Relaxed point defects in Sn4ZrGa2O13 (P2/m)

Each is one defect in a periodic cell, named by the atoms that it adds and removes. Nearby atoms may have rearranged, and its site needn't be the most stable one. Unless it was free, the lattice is the bulk crystal's, which may come from another functional.

One O vacancy (Ga24O155Sn48Zr12, charge +2), loosely relaxed in r2SCAN:
239
Lattice="0 9.5423 0 -1.4825 0 10.5991 28.6238 0 0.1772" pbc="T T T"
O 21.677 0 0.176
O 21.677 3.181 0.176
O 21.679 6.362 0.175
O 26.614 1.591 0.586
O 26.614 4.772 0.587
O 26.614 7.953 0.586
Sn 25.329 0.001 0.811
Sn 25.33 3.181 0.811
Sn 25.329 6.362 0.812
O 12.091 1.59 0.87
O 12.48 4.756 0.851
O 12.481 7.969 0.852
O 24.026 1.591 1.034
O 24.027 4.771 1.033
O 24.027 7.953 1.033
O 0.25 0.001 1.276
O 0.25 3.181 1.276
O 0.25 6.362 1.276
O 3.675 0.004 1.365
Sn 22.026 1.591 1.446
O 3.676 3.178 1.365
Sn 22.029 4.773 1.446
O 3.671 6.362 1.367
Sn 22.029 7.951 1.446
O 17.64 3.195 1.497
O 17.627 6.362 1.492
O 17.64 9.529 1.497
O 14.917 0.023 1.557
O 8.553 1.591 1.634
Zr 16.335 1.591 1.57
O 14.917 3.158 1.557
Zr 16.288 4.779 1.579
O 14.91 6.362 1.615
Zr 16.287 7.945 1.579
Ga 10.357 1.591 1.825
O 8.549 4.764 1.879
O 8.55 7.96 1.879
Sn 7.209 -0.001 2.017
O 20.012 1.591 1.999
Sn 7.209 3.182 2.017
O 20.017 4.775 1.999
Sn 7.192 6.362 2.033
O 20.017 7.949 1.999
Zr 12.9 6.36 2.085
O 5.946 1.591 2.227
Zr 12.978 3.217 2.157
O 5.92 4.763 2.216
O 5.92 7.96 2.216
Zr 12.978 9.507 2.159
Ga 19.22 3.185 2.498
Ga 19.208 6.362 2.487
Ga 19.219 9.538 2.498
O 10.869 0.014 2.649
O 10.87 3.167 2.648
O 22.217 0 2.742
Sn 3.894 1.591 2.653
O 22.216 3.181 2.742
Sn 3.893 4.771 2.653
O 10.86 6.362 2.67
O 22.227 6.362 2.741
Sn 3.893 7.953 2.653
O 25.652 0.001 2.844
O 25.652 3.181 2.844
O 25.652 6.362 2.844
Ga 10.004 4.749 3.028
Ga 10.004 7.974 3.029
O 1.887 1.591 3.069
O 1.889 4.772 3.07
O 1.888 7.952 3.07
Sn 0.579 0 3.309
Sn 0.579 3.181 3.308
Sn 0.578 6.362 3.307
O 13.255 1.592 3.387
O 13.21 4.772 3.409
O 13.211 7.951 3.409
O 16.506 1.591 3.577
O 16.492 4.765 3.582
O 16.492 7.96 3.582
O 27.92 1.591 3.741
O 27.919 4.771 3.736
O 27.92 7.952 3.736
O 4.216 0.004 3.936
O 4.216 3.178 3.936
O 4.227 6.362 3.933
O 7.698 0.053 4.02
O 7.697 3.128 4.02
O 7.65 6.362 4.03
Sn 25.874 1.59 4.14
Sn 25.874 4.772 4.139
Sn 25.875 7.952 4.14
O 18.789 0 4.302
O 18.789 3.182 4.302
O 18.784 6.362 4.296
O 23.841 1.591 4.54
O 23.841 4.771 4.541
O 23.841 7.953 4.542
Ga 16.763 0.003 4.739
Ga 16.763 3.179 4.739
Ga 16.769 6.362 4.733
Sn 22.535 0 4.796
Sn 22.535 3.181 4.796
Sn 22.535 6.362 4.796
O 9.797 4.762 4.887
O 9.796 7.961 4.888
O 21.218 1.591 4.972
O 21.217 4.772 4.972
O 21.218 7.952 4.972
Ga 7.6 1.59 5.171
Ga 7.773 4.771 5.185
Ga 7.772 7.953 5.185
O 14.875 0.005 5.276
O 1.019 3.184 5.328
O 14.875 3.177 5.276
O 1.01 6.362 5.327
O 14.895 6.362 5.28
O 1.018 9.54 5.328
O 26.153 0 5.419
Sn 13.559 1.591 5.448
O 26.153 3.181 5.419
O 26.153 6.362 5.419
Sn 13.584 4.779 5.452
Sn 13.584 7.945 5.453
Ga 19.388 1.592 5.583
O 12.208 3.19 5.559
Ga 19.386 4.771 5.582
O 12.236 6.362 5.581
Ga 19.386 7.954 5.582
O 12.208 9.532 5.558
O 5.865 1.591 5.801
O 5.943 4.747 5.763
O 5.943 7.978 5.763
Sn 4.631 6.362 5.946
O 17.354 1.591 5.96
Sn 4.556 3.191 5.962
O 17.356 4.771 5.96
O 17.356 7.955 5.959
Sn 4.555 9.533 5.963
Ga 10.38 6.362 6.102
O 3.282 1.591 6.216
Ga 10.434 3.343 6.217
O 3.307 4.791 6.211
O 3.307 7.932 6.211
Ga 10.434 9.38 6.217
O 8.397 0.075 6.426
O 8.398 3.106 6.426
O 8.341 6.362 6.487
Sn 1.245 1.591 6.613
Sn 1.257 4.775 6.61
Sn 1.257 7.949 6.61
O 19.551 0.002 6.728
O 19.551 3.181 6.728
O 19.55 6.363 6.725
O 22.951 0 6.815
O 22.951 3.181 6.816
O 22.951 6.362 6.815
O -0.77 1.591 7.017
O -0.766 4.771 7.016
O -0.766 7.954 7.016
O 10.569 1.59 7.108
O 10.586 4.84 7.329
O 10.587 7.884 7.328
Sn 26.559 -0.001 7.439
Sn 26.559 3.182 7.439
Sn 26.564 6.362 7.438
O 13.833 1.59 7.484
O 13.855 4.763 7.483
O 13.854 7.959 7.485
O 25.272 1.59 7.681
O 25.272 4.773 7.681
O 25.272 7.951 7.681
Ga 17.133 1.591 7.807
Ga 17.131 4.774 7.806
Ga 17.131 7.95 7.806
O 1.513 3.184 7.904
O 1.504 6.362 7.907
O 1.513 9.54 7.904
O 4.921 0 8.003
O 4.921 3.181 8.003
O 4.932 6.362 7.999
Sn 23.259 1.591 8.097
Sn 23.26 4.772 8.097
Sn 23.26 7.952 8.097
Ga 7.92 0.01 8.249
O 16.241 0 8.193
Ga 7.92 3.171 8.249
O 16.241 3.181 8.193
O 16.238 6.362 8.197
Ga 7.958 6.362 8.309
O 21.259 1.591 8.579
O 21.259 4.772 8.578
O 21.259 7.953 8.577
Sn 19.971 0 8.719
O 7.107 1.591 8.738
Sn 19.971 3.182 8.719
O 7.121 4.761 8.717
Sn 19.971 6.362 8.717
O 7.121 7.963 8.718
Zr 14.224 0 8.794
Zr 14.223 3.183 8.793
Zr 14.208 6.36 8.786
O 18.62 1.59 8.898
O 18.62 4.772 8.896
O 18.62 7.951 8.896
Zr 10.83 1.591 9.181
O 9.464 0.017 9.286
O 12.15 0.024 9.294
Sn 5.1 1.59 9.303
O 9.463 3.163 9.286
O 12.15 3.157 9.294
Sn 5.11 4.774 9.294
O 12.161 6.362 9.307
Sn 5.11 7.95 9.294
O 23.522 0 9.382
O 23.522 3.181 9.382
Zr 10.828 4.78 9.365
O 9.455 6.361 9.412
O 23.522 6.362 9.382
Zr 10.828 7.943 9.365
O 26.922 0 9.47
O 26.922 3.181 9.47
O 26.923 6.362 9.47
O 3.119 1.591 9.722
O 3.123 4.775 9.719
O 3.123 7.949 9.719
Sn 1.81 3.183 9.938
Sn 1.809 6.362 9.939
Sn 1.81 9.541 9.938
O 14.627 1.591 10.036
O 14.59 4.773 10.046
O 14.591 7.95 10.045
O 0.541 1.59 10.177
O 0.542 4.771 10.184
O 0.541 7.953 10.183
O 5.462 3.191 10.567
O 5.492 6.362 10.572
O 5.462 9.533 10.567
Sn 27.14 1.591 10.762
Sn 27.139 4.771 10.763
Sn 27.139 7.952 10.763

One Ga vacancy (Ga23O156Sn48Zr12, charge -3), loosely relaxed in r2SCAN:
239
Lattice="0 9.5423 0 -1.4825 0 10.5991 28.6238 0 0.1772" pbc="T T T"
O 6.815 0 0.042
Sn 0.029 1.589 0.009
Sn 0.021 4.771 0.011
Sn 0.029 7.953 0.01
O 6.841 3.205 0.052
O 6.84 6.337 0.053
O 21.68 0 0.16
O 21.68 3.18 0.16
O 21.68 6.362 0.16
O 26.619 1.592 0.597
O 26.617 4.771 0.597
O 26.619 7.951 0.597
Sn 25.342 0 0.812
O 12.6 1.617 0.778
Sn 25.339 3.18 0.813
O 12.58 4.771 0.775
Sn 25.339 6.362 0.813
O 12.599 7.926 0.778
O 24.03 1.589 1.013
O 24.029 4.771 1.013
O 24.03 7.952 1.013
O 0.215 0 1.307
O 0.219 3.179 1.306
O 0.219 6.363 1.306
O 3.583 0 1.421
O 17.673 0.001 1.416
Sn 22.025 1.59 1.434
O 3.574 3.18 1.422
O 17.679 3.177 1.413
Sn 22.024 4.771 1.433
O 3.574 6.362 1.422
O 17.68 6.367 1.413
Sn 22.025 7.952 1.434
Zr 16.284 1.589 1.499
Zr 16.3 4.772 1.5
Zr 16.284 7.954 1.499
O 14.97 0 1.585
O 14.985 3.185 1.596
O 14.985 6.357 1.596
O 8.51 1.61 1.86
O 8.503 4.771 1.897
O 8.51 7.933 1.86
Sn 7.177 0 2.039
Zr 12.896 0 1.999
O 20.043 1.588 2.017
Zr 12.926 3.183 2.038
O 20.041 4.771 2.016
Zr 12.926 6.359 2.038
O 20.043 7.954 2.017
Sn 7.167 3.179 2.09
Sn 7.167 6.363 2.091
O 5.86 1.595 2.222
O 5.86 7.947 2.222
O 5.862 4.771 2.259
Ga 19.175 0 2.464
O 10.879 3.189 2.546
Ga 19.18 3.178 2.464
O 10.879 6.353 2.546
Ga 19.18 6.363 2.464
O 10.86 0 2.55
O 22.277 0 2.721
Sn 3.894 1.588 2.711
O 22.274 3.181 2.722
Sn 3.883 4.771 2.705
O 22.274 6.361 2.722
Sn 3.894 7.954 2.711
O 25.631 0 2.852
O 25.631 3.181 2.852
O 25.631 6.361 2.852
Ga 9.996 1.599 2.968
Ga 10.009 4.771 2.978
Ga 9.996 7.943 2.968
O 1.854 1.59 3.103
O 1.85 4.771 3.103
O 1.854 7.952 3.103
Sn 0.581 0 3.344
O 13.228 1.577 3.348
Sn 0.578 3.18 3.343
Sn 0.578 6.362 3.343
O 13.228 7.966 3.348
O 13.251 4.772 3.357
O 16.62 1.588 3.525
O 16.626 4.771 3.527
O 16.62 7.955 3.525
O 27.894 1.589 3.741
O 27.893 4.771 3.74
O 27.894 7.952 3.741
O 4.149 0 3.994
O 7.59 0 3.99
O 4.141 3.183 3.985
O 4.141 6.359 3.985
O 7.574 3.164 4.078
O 7.574 6.377 4.078
Sn 25.876 1.591 4.152
Sn 25.876 4.771 4.152
Sn 25.876 7.952 4.152
O 18.839 0 4.288
O 18.84 3.18 4.287
O 18.84 6.363 4.287
O 23.849 1.591 4.551
O 23.849 4.772 4.551
O 23.849 7.952 4.551
Ga 16.76 0 4.684
Ga 16.765 3.178 4.681
Ga 16.765 6.365 4.681
Sn 22.535 0 4.784
O 9.834 1.653 4.797
Sn 22.534 3.181 4.785
O 9.801 4.771 4.816
Sn 22.534 6.362 4.785
O 9.834 7.888 4.797
O 21.238 1.59 4.949
O 21.237 4.771 4.949
O 21.238 7.952 4.949
O 14.916 0 5.209
O 14.926 3.173 5.206
Ga 7.786 4.771 5.228
O 14.926 6.369 5.206
Ga 7.815 1.535 5.279
Ga 7.815 8.006 5.279
O 0.944 0 5.366
O 26.136 0 5.434
Sn 13.555 1.583 5.379
O 0.944 3.179 5.365
O 26.135 3.181 5.435
Sn 13.59 4.771 5.384
O 0.944 6.362 5.365
O 26.135 6.361 5.435
Sn 13.555 7.959 5.379
O 12.274 3.188 5.546
O 12.274 6.353 5.545
O 12.237 0 5.579
Ga 19.38 1.59 5.556
Ga 19.38 4.772 5.556
Ga 19.38 7.953 5.556
O 5.904 1.599 5.783
O 5.905 4.771 5.791
O 5.904 7.944 5.783
O 17.398 1.59 5.948
O 17.398 4.772 5.95
O 17.398 7.953 5.948
Sn 4.647 -0.001 6.029
Sn 4.62 3.18 6.005
Sn 4.62 6.362 6.005
Ga 10.306 0 6.126
Ga 10.385 3.178 6.071
Ga 10.385 6.364 6.071
O 3.277 1.59 6.197
O 3.27 4.77 6.188
O 3.277 7.951 6.197
O 8.392 0 6.338
O 8.356 3.209 6.484
O 8.355 6.333 6.484
Sn 1.29 1.589 6.646
Sn 1.283 4.771 6.644
Sn 1.29 7.952 6.645
O 19.641 0 6.692
O 19.64 3.181 6.691
O 19.64 6.362 6.691
O 22.954 0 6.81
O 22.955 3.181 6.811
O 22.954 6.362 6.81
O -0.771 1.59 7.036
O -0.773 4.771 7.035
O -0.771 7.952 7.036
O 10.624 1.61 7.225
O 10.667 4.771 7.204
O 10.624 7.931 7.225
O 13.978 1.597 7.405
O 13.967 4.771 7.414
O 13.978 7.945 7.405
Sn 26.579 0 7.457
Sn 26.578 3.18 7.457
Sn 26.578 6.362 7.457
O 25.271 1.59 7.679
O 25.271 4.771 7.682
O 25.271 7.952 7.679
Ga 17.082 1.59 7.791
Ga 17.085 4.772 7.792
Ga 17.081 7.954 7.791
O 1.47 0 7.942
O 1.465 3.182 7.941
O 1.465 6.36 7.941
O 4.735 0 8.066
Sn 23.263 1.59 8.094
O 4.775 3.202 8.051
Sn 23.263 4.771 8.094
O 4.775 6.34 8.051
Sn 23.263 7.952 8.094
O 16.267 0 8.2
O 16.272 3.182 8.207
O 16.272 6.361 8.207
Ga 7.904 3.14 8.306
Ga 7.903 6.403 8.306
O 21.275 1.591 8.591
O 21.275 4.771 8.591
O 21.275 7.952 8.591
Zr 14.128 0.001 8.731
Sn 19.964 0 8.689
Zr 14.145 3.176 8.746
Sn 19.964 3.181 8.689
O 7.077 4.771 8.726
Zr 14.145 6.367 8.746
Sn 19.964 6.361 8.689
O 18.637 1.59 8.846
O 7.085 1.655 8.823
O 18.638 4.771 8.848
O 7.085 7.887 8.823
O 18.637 7.952 8.846
O 12.179 0.001 9.164
Zr 10.685 1.55 9.241
O 12.199 3.168 9.217
Zr 10.853 4.772 9.218
O 12.199 6.376 9.217
Zr 10.685 7.992 9.241
Sn 5.202 1.585 9.32
O 9.478 3.237 9.317
Sn 5.124 4.772 9.342
O 9.477 6.306 9.316
Sn 5.202 7.957 9.32
O 23.534 0 9.38
O 23.535 3.181 9.38
O 23.535 6.362 9.38
O 26.885 0 9.495
O 26.89 3.179 9.495
O 26.89 6.363 9.495
O 9.565 0 9.563
O 3.129 1.603 9.759
O 3.095 4.771 9.765
O 3.129 7.939 9.759
Sn 1.886 0 9.973
O 14.628 1.585 9.998
Sn 1.846 3.175 9.979
O 14.632 4.771 10
Sn 1.846 6.367 9.98
O 14.628 7.958 9.998
O 0.539 1.581 10.185
O 0.527 4.771 10.187
O 0.539 7.961 10.185

One Ga vacancy (Ga23O156Sn48Zr12, charge -2, atomic moments summing to 0.9 μB), relaxed in r2SCAN:
239
Lattice="0 9.5423 0 -1.4825 0 10.5991 28.6238 0 0.1772" pbc="T T T"
Sn 0.029 1.588 0.001
Sn 0.023 4.771 0.002
Sn 0.029 7.954 0.001
O 21.682 0 0.164
O 21.681 3.18 0.164
O 21.681 6.362 0.164
O 26.624 1.591 0.596
O 26.622 4.771 0.596
O 26.624 7.952 0.596
Sn 25.342 0 0.811
O 12.588 1.614 0.787
Sn 25.34 3.18 0.811
O 12.567 4.771 0.782
Sn 25.34 6.362 0.811
O 12.586 7.929 0.787
O 24.032 1.589 1.015
O 24.032 4.771 1.015
O 24.032 7.952 1.015
O 0.228 0 1.299
O 0.23 3.179 1.297
O 0.23 6.363 1.297
O 3.603 -0.001 1.413
O 17.675 0.001 1.433
Sn 22.029 1.59 1.436
O 3.594 3.175 1.412
O 17.681 3.177 1.428
Sn 22.029 4.771 1.436
O 3.594 6.366 1.412
O 17.681 6.366 1.428
Sn 22.029 7.952 1.436
Zr 16.295 1.59 1.512
Zr 16.308 4.772 1.511
Zr 16.295 7.953 1.512
O 14.972 0 1.59
O 14.981 3.186 1.601
O 14.981 6.357 1.601
O 8.507 1.593 1.903
O 8.512 4.771 1.89
O 8.507 7.949 1.903
Zr 12.92 0 2.012
O 20.044 1.589 2.015
Zr 12.937 3.184 2.045
O 20.042 4.771 2.015
Zr 12.937 6.359 2.045
O 20.044 7.953 2.015
Sn 7.178 0 2.059
Sn 7.166 3.184 2.06
Sn 7.166 6.357 2.06
O 5.878 1.587 2.245
O 5.865 4.77 2.225
O 5.878 7.955 2.246
Ga 19.191 -0.001 2.471
Ga 19.193 3.179 2.471
Ga 19.193 6.363 2.471
O 10.873 0 2.573
O 10.877 3.183 2.57
O 10.877 6.359 2.57
O 22.269 0 2.726
Sn 3.888 1.588 2.702
O 22.268 3.181 2.726
Sn 3.881 4.771 2.691
O 22.268 6.361 2.726
Sn 3.888 7.954 2.702
O 25.632 0 2.849
O 25.633 3.181 2.849
O 25.633 6.361 2.849
Ga 10.015 1.594 2.98
Ga 10.011 4.771 2.98
Ga 10.014 7.948 2.98
O 1.857 1.589 3.099
O 1.853 4.771 3.096
O 1.857 7.953 3.099
Sn 0.574 0 3.337
Sn 0.574 3.18 3.335
Sn 0.574 6.362 3.335
O 13.229 1.581 3.358
O 13.232 4.772 3.371
O 13.229 7.962 3.358
O 16.605 1.59 3.536
O 16.612 4.771 3.535
O 16.605 7.952 3.536
O 27.894 1.59 3.736
O 27.894 4.771 3.735
O 27.894 7.952 3.736
O 4.163 0 3.985
O 4.155 3.184 3.975
O 4.154 6.358 3.975
O 7.582 -0.001 4.083
Sn 25.872 1.59 4.148
O 7.564 3.199 4.053
Sn 25.872 4.771 4.148
O 7.563 6.342 4.053
Sn 25.872 7.952 4.148
O 18.835 0 4.291
O 18.835 3.18 4.291
O 18.835 6.363 4.291
O 23.846 1.591 4.551
O 23.846 4.772 4.551
O 23.846 7.952 4.551
Ga 16.771 0 4.691
Ga 16.77 3.181 4.691
Ga 16.77 6.362 4.691
Sn 22.532 0 4.787
O 9.785 1.617 4.816
Sn 22.532 3.181 4.787
O 9.79 4.771 4.82
Sn 22.532 6.362 4.788
O 9.784 7.924 4.816
O 21.233 1.59 4.955
O 21.233 4.771 4.955
O 21.233 7.952 4.955
O 14.923 0 5.214
Ga 7.754 1.649 5.225
O 14.922 3.184 5.213
Ga 7.776 4.771 5.231
O 14.922 6.359 5.214
Ga 7.754 7.892 5.225
O 0.95 0 5.358
O 26.138 0 5.43
Sn 13.583 1.59 5.384
O 0.949 3.179 5.357
O 26.138 3.181 5.43
Sn 13.576 4.771 5.397
O 0.949 6.363 5.358
O 26.138 6.362 5.43
Sn 13.583 7.953 5.384
O 12.258 0 5.566
Ga 19.381 1.591 5.563
O 12.26 3.175 5.558
Ga 19.381 4.772 5.563
O 12.26 6.368 5.558
Ga 19.381 7.953 5.563
O 5.898 1.607 5.78
O 5.9 4.771 5.791
O 5.898 7.935 5.779
Sn 4.63 0 6.015
O 17.393 1.592 5.952
Sn 4.598 3.184 6.001
O 17.394 4.772 5.953
Sn 4.598 6.357 6.002
O 17.393 7.952 5.952
Ga 10.392 0.001 6.102
Ga 10.383 3.178 6.082
Ga 10.383 6.365 6.082
O 3.277 1.588 6.193
O 3.263 4.77 6.187
O 3.277 7.953 6.193
O 8.348 0 6.29
O 8.339 3.202 6.473
O 8.339 6.34 6.473
Sn 1.281 1.589 6.637
Sn 1.269 4.771 6.636
Sn 1.281 7.953 6.637
O 19.626 0.001 6.699
O 19.627 3.182 6.7
O 19.627 6.362 6.7
O 22.952 0 6.812
O 22.953 3.181 6.812
O 22.953 6.362 6.812
O -0.771 1.59 7.034
O -0.776 4.771 7.033
O -0.771 7.952 7.034
O 10.568 1.584 7.224
O 10.633 4.772 7.209
O 10.568 7.96 7.223
O 13.966 1.594 7.409
O 13.946 4.771 7.422
O 13.966 7.948 7.409
Sn 26.573 0 7.452
Sn 26.57 3.179 7.452
Sn 26.57 6.363 7.452
O 25.269 1.589 7.679
O 25.269 4.771 7.681
O 25.269 7.952 7.679
Ga 17.09 1.589 7.796
Ga 17.093 4.772 7.797
Ga 17.09 7.954 7.796
O 1.488 0 7.932
O 1.478 3.181 7.932
O 1.478 6.361 7.932
O 4.762 0 8.05
O 4.79 3.198 8.043
O 4.787 6.343 8.043
Sn 23.26 1.59 8.095
Sn 23.259 4.771 8.095
Sn 23.26 7.952 8.095
O 16.265 0.001 8.202
O 16.269 3.182 8.205
O 16.269 6.362 8.205
Ga 7.903 3.14 8.311
Ga 7.903 6.402 8.311
O 21.272 1.591 8.592
O 21.272 4.772 8.593
O 21.272 7.952 8.593
Zr 14.141 0 8.741
Sn 19.965 0 8.696
Sn 19.965 3.181 8.696
O 7.088 4.771 8.719
Sn 19.965 6.362 8.696
O 7.093 1.633 8.771
Zr 14.157 3.175 8.752
Zr 14.156 6.368 8.752
O 7.09 7.908 8.768
O 18.633 1.59 8.857
O 18.634 4.771 8.859
O 18.633 7.952 8.857
O 12.174 0.001 9.155
O 12.192 3.162 9.21
Zr 10.866 4.772 9.229
O 12.191 6.383 9.21
Zr 10.692 1.545 9.264
Sn 5.215 1.579 9.305
O 9.478 3.231 9.311
Sn 5.125 4.771 9.326
O 9.477 6.312 9.311
Sn 5.214 7.962 9.305
Zr 10.691 7.999 9.264
O 23.536 0 9.379
O 23.536 3.181 9.38
O 23.536 6.362 9.38
O 26.894 0 9.488
O 26.898 3.179 9.488
O 26.898 6.363 9.488
O 9.55 0.001 9.562
O 3.147 1.601 9.757
O 3.108 4.771 9.767
O 3.147 7.941 9.757
Sn 1.889 0 9.964
O 14.621 1.585 10.007
Sn 1.849 3.172 9.969
O 14.623 4.772 10.008
Sn 1.849 6.369 9.969
O 14.621 7.958 10.007
O 0.548 1.579 10.178
O 0.538 4.771 10.182
O 0.548 7.962 10.178
O 5.38 -0.001 10.639
O 5.4 3.197 10.63
O 5.398 6.344 10.63

One Zr vacancy (Ga24O156Sn48Zr11, charge -4), loosely relaxed in r2SCAN:
239
Lattice="0 9.5423 0 -1.4825 0 10.5991 28.6238 0 0.1772" pbc="T T T"
O 21.694 0 0.152
O 21.691 3.181 0.153
O 21.691 6.361 0.153
O 26.614 1.591 0.596
O 26.614 4.771 0.596
O 26.614 7.952 0.596
O 12.454 1.786 0.676
O 12.449 7.758 0.677
Sn 25.315 0 0.798
Sn 25.314 3.181 0.799
O 12.574 4.77 0.792
Sn 25.314 6.361 0.799
O 24.025 1.59 1.002
O 24.023 4.771 1.001
O 24.025 7.951 1.002
O 0.235 0 1.285
O 0.234 3.18 1.285
O 0.234 6.361 1.285
O 3.561 -0.001 1.397
O 17.663 0.001 1.421
Sn 22.001 1.59 1.432
O 3.566 3.18 1.397
O 17.679 3.176 1.396
Sn 21.997 4.771 1.433
O 3.566 6.361 1.397
O 17.678 6.369 1.397
Sn 22.001 7.952 1.432
O 15.01 0.001 1.464
Zr 16.174 1.556 1.534
Zr 16.3 4.772 1.464
Zr 16.173 7.987 1.534
O 14.983 3.214 1.581
O 14.983 6.329 1.578
O 8.49 1.606 1.929
O 8.5 4.771 1.94
O 8.49 7.934 1.929
O 20.053 1.587 2.043
O 20.048 4.771 2.045
O 20.053 7.955 2.043
Zr 12.937 3.051 2.109
Sn 7.197 3.178 2.088
O 5.854 4.77 2.15
Sn 7.197 6.363 2.088
Zr 12.936 6.49 2.107
Sn 7.221 9.541 2.083
O 5.854 1.584 2.153
O 5.853 7.956 2.153
O 10.82 -0.001 2.473
Ga 19.133 -0.001 2.458
Ga 19.136 3.174 2.458
Ga 19.136 6.368 2.458
O 10.835 3.181 2.596
O 10.835 6.36 2.597
O 22.321 0 2.709
Sn 3.903 1.589 2.679
O 22.316 3.181 2.709
Sn 3.901 4.771 2.679
O 22.316 6.362 2.709
Sn 3.903 7.952 2.679
O 25.647 0 2.834
O 25.647 3.181 2.834
O 25.647 6.361 2.834
Ga 10.12 1.537 2.972
Ga 10.071 4.77 3.015
Ga 10.12 8.004 2.971
O 1.865 1.591 3.089
O 1.863 4.771 3.089
O 1.865 7.951 3.089
Sn 0.586 0 3.323
Sn 0.583 3.18 3.323
Sn 0.583 6.361 3.323
O 13.162 4.772 3.401
O 13.281 1.737 3.475
O 16.647 4.772 3.53
O 13.284 7.802 3.474
O 16.64 1.594 3.557
O 16.639 7.948 3.557
O 27.905 1.589 3.724
O 27.904 4.771 3.724
O 27.905 7.952 3.724
O 4.139 -0.001 3.967
O 4.143 3.181 3.964
O 4.143 6.36 3.965
Sn 25.875 1.59 4.132
O 7.434 3.187 4.085
Sn 25.874 4.771 4.133
O 7.434 6.353 4.085
Sn 25.875 7.952 4.132
O 7.436 9.541 4.082
O 18.868 0 4.299
O 18.872 3.178 4.297
O 18.872 6.365 4.297
O 23.871 1.591 4.553
O 23.871 4.771 4.553
O 23.871 7.952 4.553
Ga 16.748 0 4.691
Ga 16.745 3.191 4.677
Ga 16.745 6.352 4.677
Sn 22.532 0 4.77
O 9.738 1.593 4.819
Sn 22.533 3.18 4.77
O 9.737 4.77 4.845
Sn 22.533 6.362 4.77
O 9.738 7.946 4.819
O 21.263 1.59 4.944
O 21.264 4.771 4.943
O 21.263 7.952 4.944
Ga 7.793 1.591 5.207
Ga 7.777 4.77 5.222
Ga 7.794 7.948 5.207
O 0.955 0 5.349
O 14.959 0 5.287
O 0.955 3.18 5.349
O 14.965 3.197 5.303
O 14.965 6.344 5.305
O 0.955 6.361 5.349
O 26.172 0 5.414
Sn 13.587 1.582 5.402
O 26.171 3.18 5.414
Sn 13.578 4.77 5.36
O 26.171 6.361 5.414
Sn 13.587 7.96 5.401
Ga 19.377 1.591 5.545
Ga 19.384 4.772 5.542
Ga 19.377 7.952 5.545
O 12.268 3.19 5.711
O 12.268 6.352 5.712
O 12.258 9.541 5.663
O 5.88 1.591 5.808
O 5.875 4.77 5.816
O 5.88 7.95 5.808
Sn 4.624 -0.001 5.988
O 17.434 1.587 5.975
Sn 4.618 3.178 5.989
O 17.441 4.772 5.959
Sn 4.619 6.362 5.989
O 17.434 7.957 5.975
Ga 10.397 9.541 6.123
O 3.27 1.588 6.206
Ga 10.404 3.184 6.154
O 3.269 4.77 6.206
Ga 10.404 6.356 6.154
O 3.27 7.952 6.206
O 8.247 3.183 6.455
O 8.247 6.357 6.455
O 8.251 9.541 6.453
Sn 1.277 1.59 6.628
Sn 1.276 4.771 6.628
Sn 1.277 7.952 6.628
O 19.708 0 6.682
O 19.707 3.181 6.681
O 19.707 6.362 6.681
O 22.986 0 6.797
O 22.985 3.181 6.797
O 22.985 6.361 6.797
O -0.765 1.59 7.032
O -0.765 4.771 7.033
O -0.765 7.952 7.032
O 10.448 1.592 7.257
O 10.45 4.77 7.288
O 10.447 7.948 7.258
Sn 26.568 0 7.438
O 14.003 1.554 7.434
Sn 26.568 3.18 7.438
O 14.015 4.771 7.4
Sn 26.568 6.361 7.438
O 14.003 7.988 7.434
O 25.277 1.59 7.665
O 25.277 4.771 7.665
O 25.277 7.951 7.665
Ga 17.075 1.587 7.798
Ga 17.074 4.772 7.78
Ga 17.075 7.956 7.798
O 1.479 0 7.929
O 1.479 3.18 7.928
O 1.479 6.361 7.928
O 4.817 -0.001 8.052
Sn 23.255 1.59 8.08
O 4.812 3.178 8.052
Sn 23.254 4.771 8.08
O 4.812 6.363 8.052
Sn 23.255 7.952 8.08
O 16.295 3.182 8.226
O 16.295 6.361 8.226
Ga 7.994 -0.001 8.274
O 16.299 0 8.268
Ga 7.987 3.184 8.276
Ga 7.987 6.357 8.276
O 21.294 1.592 8.605
O 21.293 4.772 8.605
O 21.294 7.951 8.605
Sn 19.965 0 8.677
O 7.087 1.589 8.708
Zr 14.149 3.181 8.705
Sn 19.962 3.181 8.677
O 7.076 4.77 8.706
Zr 14.149 6.361 8.705
Sn 19.962 6.361 8.677
O 7.087 7.951 8.708
Zr 14.172 0.001 8.829
O 18.656 1.59 8.838
O 18.652 4.771 8.831
O 18.656 7.952 8.838
O 12.165 3.197 9.093
O 12.165 6.346 9.094
O 12.171 0 9.159
Sn 5.143 1.59 9.333
Sn 5.136 4.77 9.33
Sn 5.143 7.951 9.333
O 9.432 -0.001 9.376
O 23.567 0 9.363
Zr 10.82 1.583 9.377
O 9.423 3.2 9.373
O 23.567 3.181 9.363
Zr 10.813 4.771 9.408
O 9.423 6.341 9.373
O 23.567 6.361 9.363
Zr 10.82 7.958 9.377
O 26.888 0 9.477
O 26.889 3.181 9.477
O 26.889 6.361 9.477
O 3.109 1.59 9.754
O 3.105 4.771 9.752
O 3.109 7.952 9.754
Sn 1.828 -0.001 9.965
O 14.632 1.635 9.999
Sn 1.827 3.179 9.964
O 14.611 4.771 9.975
Sn 1.827 6.362 9.964
O 14.632 7.908 9.999
O 0.518 1.589 10.162
O 0.518 4.77 10.162
O 0.518 7.951 10.161
O 5.446 -0.001 10.605
Sn -1.482 1.59 10.592
O 5.442 3.183 10.606
Sn -1.482 4.771 10.592
O 5.442 6.358 10.605
Sn -1.482 7.952 10.592
